Relaxed surfaces of GeTa2 (I4/mcm)

Miller indices refer to the conventional cell with roughly a = 6.2 Å, c = 5.2 Å. A slab's termination, or an adsorbate's site, needn't be the most stable one. Unless it was free, the lattice is the bulk crystal's, which may come from another functional.

A (112) slab (8 Ge and 16 Ta atoms), relaxed in r2SCAN:
24
Lattice="5.1019 0 0 0 8.7591 0 0 0 23.0805" pbc="T T F"
Ge 2.167 4.44 7.857
Ge 2.167 8.699 7.857
Ta 0.778 2.19 7.974
Ta 4.784 5.169 8.384
Ta 4.784 7.969 8.384
Ta 3.356 2.19 8.932
Ta 2.035 6.569 9.587
Ta 0.846 0.752 10.383
Ta 0.846 3.627 10.383
Ge 3.346 4.405 10.418
Ge 3.346 8.734 10.418
Ta 4.764 6.569 11.149
Ta 3.29 2.19 11.932
Ge 4.708 0.025 12.662
Ge 4.708 4.354 12.662
Ta 2.106 5.132 12.698
Ta 2.106 8.007 12.698
Ta 0.918 2.19 13.493
Ta 4.698 6.569 14.148
Ta 3.27 0.79 14.696
Ta 3.27 3.59 14.696
Ta 2.174 6.569 15.106
Ge 0.786 0.06 15.224
Ge 0.786 4.319 15.224

A (112) slab with H added as an adsorbate (16 Ge, 1 H and 32 Ta atoms), relaxed in r2SCAN with the first 24 atoms held:
49
Lattice="5.1019 8.7591 0 -5.1019 8.7591 0 0 0 23.0805" pbc="T T F"
Ge 2.167 4.44 6.607
Ge -2.935 8.699 6.607
Ge 2.167 8.699 6.607
Ge 2.167 13.199 6.607
Ta 0.778 2.19 6.724
Ta 0.778 10.949 6.724
Ta -0.318 5.169 7.134
Ta -0.318 7.969 7.134
Ta -0.318 13.928 7.134
Ta -0.318 16.729 7.134
Ta -1.745 10.949 7.682
Ta 3.356 10.949 7.682
Ta -3.067 6.569 8.337
Ta 2.035 6.569 8.337
Ta 0.846 3.627 9.133
Ta -4.256 9.511 9.133
Ta 0.846 9.511 9.133
Ta 0.846 12.386 9.133
Ge -1.756 4.405 9.168
Ge -1.756 8.734 9.168
Ge 3.346 8.734 9.168
Ge -1.756 13.164 9.168
Ta -0.338 6.569 9.899
Ta -0.338 15.328 9.899
Ta -1.811 10.949 10.693
Ta 3.299 10.949 10.676
Ge -0.398 4.356 11.411
Ta 2.081 5.156 11.42
Ta -3.021 7.983 11.42
Ta 2.102 8.009 11.447
Ge -0.41 8.789 11.419
Ge 4.705 8.783 11.411
Ge -0.41 13.109 11.419
Ta 2.102 13.889 11.447
Ta 0.917 2.19 12.203
Ta 0.933 10.949 12.243
Ta -0.403 6.579 12.882
Ta -0.403 15.319 12.882
Ta 3.282 9.555 13.45
Ta -1.819 3.585 13.451
Ta -1.791 9.548 13.506
Ta -1.791 12.353 13.507
Ge 0.805 4.31 13.944
Ta 2.186 6.55 13.863
Ta -2.916 6.59 13.863
Ge -4.296 8.829 13.944
Ge 0.813 8.814 13.982
Ge 0.814 13.084 13.983
H -1.855 10.95 14.807

A (112) slab with H added as an adsorbate (16 Ge, 1 H and 32 Ta atoms), relaxed in r2SCAN with the first 24 atoms held:
49
Lattice="5.1019 8.7591 0 -5.1019 8.7591 0 0 0 23.0805" pbc="T T F"
Ge 2.167 4.44 6.607
Ge -2.935 8.699 6.607
Ge 2.167 8.699 6.607
Ge 2.167 13.199 6.607
Ta 0.778 2.19 6.724
Ta 0.778 10.949 6.724
Ta -0.318 5.169 7.134
Ta -0.318 7.969 7.134
Ta -0.318 13.928 7.134
Ta -0.318 16.729 7.134
Ta -1.745 10.949 7.682
Ta 3.356 10.949 7.682
Ta -3.067 6.569 8.337
Ta 2.035 6.569 8.337
Ta 0.846 3.627 9.133
Ta -4.256 9.511 9.133
Ta 0.846 9.511 9.133
Ta 0.846 12.386 9.133
Ge -1.756 4.405 9.168
Ge -1.756 8.734 9.168
Ge 3.346 8.734 9.168
Ge -1.756 13.164 9.168
Ta -0.338 6.569 9.899
Ta -0.338 15.328 9.899
Ta 3.294 10.949 10.695
Ta -1.796 10.96 10.685
Ge -0.376 4.353 11.415
Ta -2.974 5.145 11.435
Ta 2.117 5.141 11.447
Ta -3.011 8.012 11.441
Ta 2.104 8.006 11.447
Ge -0.395 8.771 11.433
Ge 4.696 8.778 11.408
Ge -0.376 13.126 11.4
Ta 0.919 2.166 12.225
Ta 0.928 10.947 12.258
Ta -0.443 15.33 12.885
Ta -0.388 6.528 12.955
Ta 3.259 9.566 13.434
Ta -1.79 12.271 13.413
Ta -1.822 3.669 13.462
Ta -1.847 9.504 13.479
Ta -2.939 6.606 13.848
Ta 2.17 6.556 13.877
Ge 0.758 13.106 13.933
Ge 0.874 4.258 13.953
Ge -4.356 8.811 13.968
Ge 0.789 8.811 13.987
H -1.456 5.495 14.413

A (112) slab with S added as an adsorbate (16 Ge, 1 S and 32 Ta atoms), relaxed in r2SCAN with the first 24 atoms held:
49
Lattice="5.1019 8.7591 0 -5.1019 8.7591 0 0 0 23.0805" pbc="T T F"
Ge 2.167 4.44 6.607
Ge -2.935 8.699 6.607
Ge 2.167 8.699 6.607
Ge 2.167 13.199 6.607
Ta 0.778 2.19 6.724
Ta 0.778 10.949 6.724
Ta -0.318 5.169 7.134
Ta -0.318 7.969 7.134
Ta -0.318 13.928 7.134
Ta -0.318 16.729 7.134
Ta -1.745 10.949 7.682
Ta 3.356 10.949 7.682
Ta -3.067 6.569 8.337
Ta 2.035 6.569 8.337
Ta 0.846 3.627 9.133
Ta -4.256 9.511 9.133
Ta 0.846 9.511 9.133
Ta 0.846 12.386 9.133
Ge -1.756 4.405 9.168
Ge -1.756 8.734 9.168
Ge 3.346 8.734 9.168
Ge -1.756 13.164 9.168
Ta -0.338 6.569 9.899
Ta -0.338 15.328 9.899
Ta -1.828 10.948 10.689
Ta 3.299 10.948 10.672
Ge -0.402 4.358 11.41
Ta 2.082 5.169 11.409
Ta -3.019 7.97 11.41
Ta 2.084 8.003 11.432
Ge -0.43 8.81 11.438
Ge 4.701 8.78 11.41
Ge -0.432 13.088 11.438
Ta 2.082 13.895 11.431
Ta 0.929 2.19 12.204
Ta 0.964 10.949 12.22
Ta -0.413 6.588 12.881
Ta -0.413 15.31 12.88
Ta 3.289 9.569 13.449
Ta -1.813 3.577 13.454
Ta -1.79 9.528 13.636
Ta -1.791 12.368 13.637
Ge 0.784 4.334 13.92
Ta -2.92 6.584 13.853
Ta 2.182 6.552 13.853
Ge -4.318 8.803 13.918
Ge 0.825 8.811 13.956
Ge 0.823 13.086 13.956
S -1.685 10.948 15.521

A (112) slab with S added as an adsorbate (16 Ge, 1 S and 32 Ta atoms), relaxed in r2SCAN with the first 24 atoms held:
49
Lattice="5.1019 8.7591 0 -5.1019 8.7591 0 0 0 23.0805" pbc="T T F"
Ge 2.167 4.44 6.607
Ge -2.935 8.699 6.607
Ge 2.167 8.699 6.607
Ge 2.167 13.199 6.607
Ta 0.778 2.19 6.724
Ta 0.778 10.949 6.724
Ta -0.318 5.169 7.134
Ta -0.318 7.969 7.134
Ta -0.318 13.928 7.134
Ta -0.318 16.729 7.134
Ta -1.745 10.949 7.682
Ta 3.356 10.949 7.682
Ta -3.067 6.569 8.337
Ta 2.035 6.569 8.337
Ta 0.846 3.627 9.133
Ta -4.256 9.511 9.133
Ta 0.846 9.511 9.133
Ta 0.846 12.386 9.133
Ge -1.756 4.405 9.168
Ge -1.756 8.734 9.168
Ge 3.346 8.734 9.168
Ge -1.756 13.164 9.168
Ta -0.338 6.569 9.899
Ta -0.338 15.328 9.899
Ta 3.287 10.933 10.693
Ta -1.798 10.956 10.692
Ge -0.401 4.345 11.407
Ge -0.391 8.786 11.424
Ge 4.722 8.778 11.379
Ge -0.39 13.123 11.402
Ta 2.101 13.893 11.438
Ta 2.106 5.13 11.459
Ta -2.987 8.002 11.483
Ta 2.123 7.994 11.468
Ta 0.929 2.196 12.225
Ta 0.891 10.96 12.265
Ta -0.376 6.55 12.87
Ta -0.416 15.333 12.857
Ta 3.243 9.68 13.328
Ta -1.818 12.287 13.416
Ta -1.801 3.734 13.512
Ta -1.759 9.488 13.566
Ta 2.191 6.563 13.889
Ge -4.445 8.829 13.851
Ge 0.834 4.309 13.991
Ta -2.878 6.573 13.971
Ge 0.842 8.803 13.975
Ge 0.779 13.112 13.951
S -2.646 8.42 15.58
